La2GaAl2Sn (P-6m2)

La2GaAl2Sn was modelled from La2GaAl2Ge (P-6m2; itself a constructed crystal) by replacing Ge by Sn.

We optimised the atoms and lattice with plane-wave r2SCAN in VASP, keeping the symmetry. For comparison we relaxed it with PBEsol (VASP), the machine-learned potential PET-MAD-S 1.6 and TM (VASP).

Computing times, on virtual CPUs of a shared AMD EPYC server
Method | k-points | One run
r2SCAN (VASP) | 10×10×4 | 10 min on 2 CPUs
PBEsol (VASP) | 10×10×4 | 2.4 min on 1 CPU
LAK (VASP) | 10×10×4 | 37 min on 1 CPU
TM (VASP) | 10×10×4 | 10 min on 12 CPUs
HSE06 (VASP) | 8×8×4 | 12 min on 16 CPUs
HSEsol (VASP) | 8×8×4 | 14 min on 16 CPUs
PET-MAD-S 1.6 | n/a | under 1 s on 1 CPU
One run is the wall time to compute the 6-atom cell from scratch, at fixed geometry with those k-points, plus any analysis of its bands, orbitals and charges, which differs between methods. HSE06 (VASP) takes its exact exchange from every second k-point along each axis. HSEsol (VASP) takes its exact exchange from every second k-point along each axis.

TM is Tao and Mo's meta-GGA, which comes from an expansion of the density matrix. The density of states is a broadened average over interpolated bands, and can be 20% or more from the value at the Fermi level itself.

The crystal is hexagonal (P-6m2). Its primitive cell in POSCAR format:
La2GaAl2Sn
1.0
4.4619 0 0
-2.2309 3.8641 0
0 0 8.9614
Al Ga Sn La
2 1 1 2
Direct
0.6667 0.3333 0
0.6667 0.3333 0.5
0.3333 0.6667 0
0.3333 0.6667 0.5
0 0 0.2431
0 0 0.7569

Property | Method and value
Formation energy (eV/atom) | r2SCAN gives −0.694, PBEsol gives −0.614, PET-MAD-S 1.6 gives −0.679, TM gives −0.651
Volume per atom (Å³) | r2SCAN gives 25.75, PBEsol gives 24.80, PET-MAD-S 1.6 gives 25.63, TM gives 24.93
Bulk modulus (GPa) | PET-MAD-S 1.6 gives 69
Density of states at E_F (states/eV per atom) | r2SCAN gives 0.39, PBEsol gives 0.43, TM gives 0.41

It has no band gap in r2SCAN. It has none in HSE06 or HSEsol either. r2SCAN in the program GPAW has no result, as it didn't converge within the allowed steps. PBEsol in the program GPAW has no result, as it didn't converge within the allowed steps.

At 0 K, PET-MAD-S 1.6 finds a vibration that is very soft or unstable.